Computed properties of HfZr2Ti6CN2 (Cm)

HfZr2Ti6CN2 was derived from ZrTi2N (Cmmm; itself a constructed crystal) by replacing 33.3% of the N by C in an ordered pattern, then replacing 33.3% of the Zr by Hf in an ordered pattern.

Structure relaxed by r2SCAN in our DFT code. Relaxed separately: the hybrid HSE06 (our DFT code) and PBEsol (our DFT code).

Computing times, on virtual CPUs of a shared AMD EPYC server
Method | k-points | One run
r2SCAN (our DFT code) | 5×5×5 | 1.8 min on 1 CPU
PBEsol (our DFT code) | 5×5×5 | 73 s on 1 CPU
SCAN+rVV10 (VASP) | 5×5×5 | not given
r2SCAN+D3(BJ)-ATM+SOC (our DFT code) | 5×5×5 | 3.8 min on 8 CPUs
HSE06 (our DFT code) | 5×5×5 | 2 min on 4 CPUs
HSE03 (our DFT code) | 5×5×5 | 2 min on 4 CPUs
One run is the wall time to compute the 12-atom cell from scratch, at fixed geometry with those k-points, plus any analysis of its bands, orbitals and charges, which differs between methods.

The formation energy's elemental references include diamond-cubic C. HSE06 tends to make a metal's bands too wide and its moments too large, so a GGA is often nearer to measurement. The density of states is a broadened average over interpolated bands, and can be 20% or more from the value at the Fermi level itself.

The crystal is monoclinic (Cm). Its primitive cell in extended XYZ format, in Å:
12
Lattice="0.2528 0.2811 5.5675 -5.7546 0.0026 0.0032 0.612 -5.722 0.0032" pbc="T T T"
C -0.68 -0.756 3.731
N -2.322 -2.582 5.568
N -4.207 -4.678 1.845
Ti -2.538 -0.748 4.661
Ti -4.403 -2.855 0.926
Ti -0.288 -4.65 2.774
Ti -0.475 -2.603 4.661
Ti -2.372 -4.68 0.926
Ti -4.593 -0.779 2.774
Hf -5.14 -5.716 0.016
Zr -1.631 -1.814 1.854
Zr -3.261 -3.627 3.711

Property | r2SCAN | HSE06 | PBEsol
Formation energy (eV/atom) | −0.927 | −0.903 | −0.897
Volume per atom (Å³) | 15.28 | 15.16 | 14.86
Bulk modulus (GPa) | n/a | n/a | 146
Density of states within 0.4 eV of E_F (states/eV per atom) | 0.63 | 0.45 | 0.69
Shear modulus (GPa) | n/a | n/a | 86
Debye temperature from elasticity (K) | n/a | n/a | 493

It has no band gap in r2SCAN, and the states at the Fermi level are mainly Ti d. It has none in HSE06 or HSE03 either.

At 0 K, r2SCAN finds no imaginary vibration at the zone centre.